Relaxed structures from a DFT study of the intrinsic stacking fault on (111) in a random fcc Cu0.5Au0.5 alloy

They can include metastable forms and reference structures, such as a clean host or a free molecule. Learned potentials proposed many of the starting structures, and made any amorphous part.

The alloy (36 Au and 36 Cu atoms), relaxed in r2SCAN:
72
Lattice="8.2524 -4.7645 0 0 9.529 0 -1.3754 0.7941 13.4971" pbc="T T T"
Au 6.859 3.953 0.996
Au 5.577 -3.112 1.083
Au 5.532 1.508 1.123
Cu 0.053 1.647 1.103
Cu 2.632 1.609 1.133
Cu 1.329 3.878 1.123
Au 3.917 4.055 1.1
Cu 0.034 6.309 1.13
Au 4.004 -0.842 1.197
Cu 6.951 -0.827 1.158
Cu 2.601 6.345 1.21
Au 1.302 -0.752 1.29
Cu 1.369 2.291 3.308
Au 0.194 4.771 3.272
Cu 2.745 4.822 3.34
Au 7.017 -2.432 3.367
Au 5.418 -0.094 3.441
Au 3.92 2.318 3.404
Au 7.06 2.463 3.391
Au 5.465 4.771 3.396
Cu 3.991 7.117 3.393
Cu 1.473 7.155 3.434
Cu 2.68 -0.051 3.468
Cu 0.128 0.016 3.5
Cu 1.487 0.806 5.495
Cu 2.671 7.981 5.517
Cu 4.025 0.726 5.63
Au 6.892 0.778 5.629
Cu 2.739 3.202 5.564
Au 3.961 5.516 5.579
Cu 1.376 5.624 5.556
Cu 0.141 7.951 5.562
Au 7.029 -4.022 5.726
Au 0.215 3.162 5.702
Au 5.306 -1.625 5.758
Au 5.378 3.075 5.76
Au 1.43 -0.635 7.719
Au 2.792 1.739 7.73
Au 0.064 6.347 7.8
Cu 5.523 1.517 7.916
Cu 0.049 1.649 7.946
Cu 1.457 4.028 7.862
Cu 4.132 4.034 7.898
Au 2.925 6.478 7.869
Cu 5.558 -3.205 7.983
Au 6.819 -0.856 7.958
Cu 4.137 -0.674 7.981
Au 6.842 3.959 7.997
Cu 2.777 0.021 10.035
Cu 0.065 0.077 10.03
Cu 1.424 2.366 10
Cu 4.219 -2.288 10.132
Cu 5.482 -0.059 10.122
Au 4.219 2.296 10.053
Cu 6.869 2.3 10.142
Au 2.81 4.823 10.096
Au 1.331 7.291 10.083
Au 0.045 4.737 10.199
Au 6.94 -2.42 10.262
Au 5.595 4.737 10.322
Au 1.233 0.872 12.224
Au 4.113 0.659 12.311
Au 2.652 3.247 12.342
Au 2.747 7.77 12.325
Cu 5.541 -1.645 12.387
Cu 5.428 3.099 12.385
Cu 1.268 5.571 12.427
Cu 4.158 5.558 12.351
Au -0.175 7.99 12.384
Cu 6.836 -3.845 12.477
Au 6.861 0.713 12.478
Cu -0.064 3.179 12.516

The alloy (36 Au and 36 Cu atoms), relaxed in r2SCAN:
72
Lattice="8.2524 -4.7645 0 0 9.529 0 0 -1.5882 13.5098" pbc="T T T"
Au 6.908 -3.929 1.027
Au 5.445 -1.624 1.112
Au 6.822 0.768 1.093
Cu 1.388 0.856 1.073
Cu 0.054 3.154 1.108
Au 8.234 3.158 1.06
Cu 2.643 3.264 1.073
Cu 1.441 5.532 1.11
Cu 3.948 0.876 1.171
Au 5.284 3.267 1.191
Cu 3.994 5.551 1.187
Au 2.711 -1.576 1.254
Au 1.538 2.381 3.248
Au 0.177 4.834 3.321
Cu 2.832 4.798 3.33
Cu 4.045 -2.471 3.422
Au 6.764 -2.414 3.427
Au 0.077 -0.027 3.407
Cu 2.702 -0.026 3.402
Au 5.253 -0.007 3.428
Cu 4.087 2.414 3.375
Au 6.829 2.402 3.418
Cu 5.359 4.801 3.392
Cu 1.509 7.116 3.46
Cu 2.854 -1.583 5.484
Cu 2.745 3.251 5.535
Cu 1.5 5.552 5.531
Cu 4.024 5.589 5.475
Cu 5.382 -1.649 5.626
Cu 4.107 0.836 5.611
Au 5.34 3.146 5.588
Au 0.016 3.173 5.627
Au 1.581 0.794 5.736
Au 0.166 7.885 5.727
Au 6.671 -3.984 5.755
Au 6.753 0.693 5.762
Au 4.161 -0.662 7.744
Au 2.811 6.489 7.693
Au 1.447 3.953 7.802
Cu 6.895 -0.875 7.906
Cu 2.841 1.633 7.904
Cu 5.509 1.644 7.905
Au 4.301 4.072 7.872
Au 8.189 -3.241 7.968
Cu 5.51 -3.07 7.981
Cu 1.433 -0.743 7.964
Au 8.227 1.573 7.991
Cu 6.939 3.936 7.969
Cu 4.155 -2.359 10.036
Au 5.604 -0.075 10.046
Cu 2.815 -0.044 10.048
Cu 1.477 7.217 10.038
Cu 6.86 -2.448 10.121
Au 4.217 2.43 10.14
Cu 0.001 4.642 10.091
Cu 5.612 4.847 10.12
Au 2.772 4.892 10.074
Au 1.47 2.331 10.198
Au 0.079 -0.048 10.265
Au 6.986 2.347 10.314
Cu 6.899 -4.024 12.344
Au 5.46 -1.668 12.277
Au 2.633 -1.543 12.301
Au 4.192 5.344 12.348
Au 1.239 5.564 12.253
Cu 6.787 0.761 12.405
Au 4.012 0.852 12.399
Au 0.025 3.06 12.411
Cu 5.559 3.124 12.408
Cu 8.247 3.231 12.441
Cu 1.321 0.771 12.519
Cu 2.715 3.162 12.5

The alloy (36 Au and 36 Cu atoms), relaxed in r2SCAN:
72
Lattice="8.2524 -4.7645 0 0 9.529 0 1.3754 0.7941 13.5211" pbc="T T T"
Cu 2.635 3.133 1.013
Au 8.191 3.265 1.02
Cu 1.414 5.529 1.038
Au 6.825 5.68 0.963
Cu 8.293 -1.599 1.072
Cu 3.975 0.829 1.134
Au 6.837 0.798 1.097
Cu 1.394 0.86 1.077
Au 5.265 3.252 1.103
Au 5.39 -1.569 1.23
Cu 3.965 5.539 1.23
Au 2.664 7.966 1.276
Au 1.578 3.982 3.178
Au 8.362 -3.171 3.266
Cu 2.727 1.518 3.274
Au 8.374 1.638 3.296
Au 6.792 4.037 3.342
Au 5.299 1.606 3.446
Cu 4.152 4.118 3.408
Cu 2.846 6.407 3.418
Cu 5.358 6.391 3.404
Cu 4.022 -0.792 3.484
Au 6.789 -0.82 3.484
Cu 1.446 8.763 3.452
Cu 4.131 5.611 5.542
Cu 5.358 -1.601 5.574
Cu 4.168 0.719 5.586
Au 1.508 0.769 5.638
Cu 6.805 0.786 5.648
Au 2.978 3.145 5.628
Cu 5.535 3.21 5.619
Au 1.442 5.544 5.583
Au 6.758 5.556 5.615
Cu 2.815 7.922 5.552
Au 8.193 3.106 5.705
Au 8.082 -1.551 5.806
Au 4.192 -0.676 7.785
Au 5.537 1.714 7.751
Au 2.833 6.334 7.822
Cu 8.288 1.518 7.874
Cu 2.806 1.625 7.921
Cu 4.205 3.999 7.865
Cu 6.909 3.998 7.878
Au 5.693 6.446 7.907
Cu 8.331 -3.205 7.974
Cu 6.902 -0.676 8.013
Au 1.363 3.911 7.96
Au 1.365 8.74 7.967
Cu 4.18 2.305 10.032
Au 6.998 2.265 10.047
Cu 8.247 -0.079 10.12
Cu 2.839 0.044 10.056
Cu 5.544 -0.003 10.086
Au 5.596 4.757 10.106
Cu 1.396 7.033 10.083
Au 4.171 7.24 10.138
Cu 6.975 -2.315 10.161
Au 1.449 2.318 10.237
Au 2.852 4.695 10.202
Au 8.36 4.71 10.298
Cu 8.266 -1.619 12.313
Au 6.83 0.7 12.322
Au 3.99 0.822 12.307
Au 2.606 7.94 12.283
Cu 1.349 0.869 12.425
Cu 8.156 3.131 12.392
Au 5.367 3.204 12.359
Au 1.391 5.444 12.4
Cu 6.911 5.494 12.375
Au 5.569 7.719 12.439
Cu 2.672 3.138 12.494
Cu 4.099 5.524 12.505

The alloy (36 Au and 36 Cu atoms), relaxed in r2SCAN:
72
Lattice="8.2524 -4.7645 0 0 9.529 0 -1.3754 0.7941 13.5075" pbc="T T T"
Au 6.809 -3.849 0.932
Cu 2.628 3.164 1.039
Cu 3.959 0.838 1.134
Au 6.883 0.822 1.149
Cu 1.392 0.874 1.067
Cu 0.034 3.17 1.059
Au 5.271 3.257 1.105
Cu 1.409 5.55 1.06
Au -0.048 8.059 1.062
Au 5.398 -1.559 1.249
Cu 3.958 5.541 1.241
Au 2.677 7.961 1.284
Au 0.058 1.594 3.222
Au 1.522 4.029 3.194
Cu 2.677 1.547 3.267
Cu 1.5 -0.714 3.436
Au 5.215 1.564 3.405
Cu 4.067 4.061 3.375
Au 6.728 4.064 3.36
Cu 2.848 6.391 3.447
Cu 5.347 6.383 3.401
Au 0.184 6.513 3.383
Cu 4.032 -0.805 3.492
Au 6.787 -0.783 3.461
Cu 4.088 -2.252 5.549
Cu 2.692 4.814 5.531
Cu 2.842 0.002 5.552
Au 1.492 2.397 5.587
Cu 4.083 2.37 5.627
Au 0.094 4.813 5.637
Cu 1.573 7.197 5.555
Au 0.111 9.451 5.574
Au 6.779 -2.428 5.678
Cu 5.343 -0.003 5.696
Au 6.714 2.322 5.67
Au 5.227 4.815 5.657
Au 2.977 6.285 7.71
Au 1.523 -0.761 7.853
Cu 4.177 -0.81 7.887
Au 6.789 -0.806 7.905
Cu 5.518 1.54 7.89
Cu 0.071 1.615 7.913
Au 2.86 1.617 7.85
Cu 1.432 3.92 7.882
Cu 4.177 3.895 7.864
Au 6.868 4.037 7.949
Au 0.058 6.35 7.915
Cu 5.567 -3.176 7.97
Cu 1.437 2.285 10.041
Cu 4.217 -2.347 10.097
Cu 5.491 -0.1 10.109
Cu 0.117 0.024 10.059
Cu 2.848 -0.043 10.111
Au 4.278 2.266 10.108
Cu 6.92 2.283 10.107
Au 2.865 4.75 10.055
Au 6.961 -2.451 10.193
Au 0.11 4.669 10.206
Au 1.473 7.194 10.171
Au 5.629 4.703 10.298
Cu 5.528 -1.62 12.263
Au 1.261 0.825 12.312
Cu 4.158 5.486 12.342
Au -0.13 7.952 12.299
Cu 6.871 -3.891 12.408
Au 4.096 0.711 12.359
Au 6.896 0.693 12.392
Cu 5.421 3.147 12.422
Au 2.606 3.228 12.351
Au 2.856 7.725 12.445
Cu -0.077 3.142 12.479
Cu 1.349 5.544 12.508

The alloy (36 Au and 36 Cu atoms), relaxed in r2SCAN:
72
Lattice="8.2524 -4.7645 0 0 9.529 0 0 -1.5882 13.4914" pbc="T T T"
Au 6.839 -3.853 0.971
Cu 3.965 0.829 1.142
Au 6.888 0.814 1.126
Cu 1.398 0.871 1.092
Cu 0.06 3.161 1.09
Cu 2.646 3.151 1.055
Au 5.289 3.247 1.099
Au 8.21 3.283 1.067
Cu 1.427 5.524 1.081
Au 5.402 -1.567 1.224
Cu 3.973 5.532 1.241
Au 2.68 -1.586 1.292
Au 1.551 3.998 3.235
Cu 2.703 1.521 3.299
Au 0.092 1.573 3.28
Cu 5.358 -3.17 3.38
Au 6.814 -0.819 3.421
Au 5.249 1.542 3.393
Cu 4.091 4.034 3.354
Au 6.788 4.022 3.365
Au 0.194 6.473 3.38
Cu 4.037 -0.837 3.481
Cu 1.499 -0.743 3.459
Cu 2.849 6.371 3.453
Cu 2.838 -0.015 5.53
Cu 4.057 -2.341 5.552
Cu 5.389 -0.079 5.601
Au 0.14 -0.036 5.636
Cu 4.089 2.417 5.565
Au 0.037 4.782 5.619
Cu 2.734 4.848 5.566
Au 5.318 4.75 5.577
Cu 1.536 7.18 5.572
Au 6.73 -2.412 5.682
Au 6.719 2.284 5.708
Au 1.565 2.379 5.665
Au 4.179 0.916 7.704
Cu 5.502 -1.567 7.842
Au 2.82 -1.512 7.827
Cu 2.846 3.229 7.807
Cu 6.92 -3.992 7.934
Cu 6.886 0.742 7.878
Cu 1.437 0.814 7.877
Cu 5.534 3.235 7.885
Au 8.217 3.193 7.883
Au 1.405 5.537 7.858
Au 4.296 5.581 7.942
Au 8.177 -1.664 7.979
Au 5.568 -0.128 10.016
Cu 6.826 -2.482 10.102
Cu 4.145 -2.382 10.119
Cu 2.806 -0.058 10.07
Au 1.512 2.321 10.135
Au 4.269 2.487 10.077
Cu 0.01 4.666 10.119
Cu 1.468 7.197 10.086
Au 0.053 0.012 10.199
Au 7.043 2.269 10.239
Au 2.771 4.848 10.153
Cu 5.613 4.805 10.154
Cu 6.9 -3.991 12.304
Au 5.476 -1.654 12.321
Au 2.633 -1.55 12.333
Au 3.994 0.859 12.326
Cu 5.572 3.119 12.344
Au 1.232 5.566 12.307
Cu 6.789 0.765 12.382
Au 0.042 3.055 12.381
Cu 8.235 3.256 12.384
Au 4.214 5.343 12.424
Cu 1.31 0.76 12.472
Cu 2.727 3.156 12.505

The alloy (36 Au and 36 Cu atoms), relaxed in r2SCAN:
72
Lattice="8.2524 -4.7645 0 0 9.529 0 1.3754 0.7941 13.5187" pbc="T T T"
Au 6.898 -3.862 0.95
Au 5.427 -1.584 1.142
Cu 8.33 -1.608 1.106
Au 6.885 0.828 1.141
Cu 1.426 0.886 1.092
Cu 2.656 3.184 1.07
Au 5.343 3.266 1.134
Au 8.255 3.278 1.072
Cu 1.479 5.537 1.107
Cu 4.001 0.82 1.17
Cu 4.026 5.563 1.158
Au 2.722 7.957 1.296
Au 8.361 -3.201 3.294
Cu 2.72 1.52 3.302
Au 1.55 3.987 3.25
Cu 4.094 4.053 3.321
Cu 5.368 6.358 3.342
Au 6.796 -0.847 3.403
Au 5.269 1.545 3.414
Au 8.448 1.694 3.382
Au 6.825 4.021 3.368
Cu 2.856 6.362 3.426
Cu 4.057 -0.834 3.468
Cu 1.508 8.779 3.469
Cu 2.844 -0.002 5.507
Au 5.328 4.733 5.54
Cu 2.736 4.837 5.546
Cu 4.039 7.19 5.52
Cu 5.389 -0.063 5.622
Au 8.273 0.003 5.607
Cu 4.097 2.417 5.57
Cu 1.515 7.172 5.566
Au 6.678 -2.406 5.689
Au 6.742 2.29 5.732
Au 1.572 2.363 5.667
Au 8.386 4.722 5.674
Au 4.124 0.927 7.72
Cu 2.789 3.207 7.836
Au 1.419 5.542 7.822
Au 4.262 5.612 7.84
Au 2.802 8.066 7.758
Au 8.17 -1.676 7.906
Cu 5.489 -1.509 7.933
Cu 6.891 0.702 7.865
Cu 1.407 0.82 7.928
Cu 5.484 3.216 7.862
Au 8.234 3.169 7.95
Cu 6.896 5.514 7.902
Au 5.58 1.428 9.988
Cu 6.842 -0.876 10.077
Cu 4.17 -0.803 10.053
Cu 2.742 1.483 10.065
Cu 8.329 1.584 10.141
Au 4.093 3.866 10.09
Au 2.845 6.426 10.119
Cu 5.563 6.371 10.062
Cu 1.433 8.758 10.117
Au 8.275 -3.257 10.208
Au 1.333 3.924 10.175
Au 6.909 3.922 10.215
Au 5.556 -1.749 12.269
Cu 1.341 0.809 12.326
Au 6.937 0.794 12.303
Au 2.696 7.975 12.344
Cu 8.271 -1.602 12.351
Au 4 0.857 12.37
Cu 8.254 3.212 12.373
Cu 6.883 5.518 12.394
Cu 2.657 3.116 12.458
Au 5.376 3.249 12.473
Au 1.498 5.461 12.491
Cu 4.148 5.563 12.476
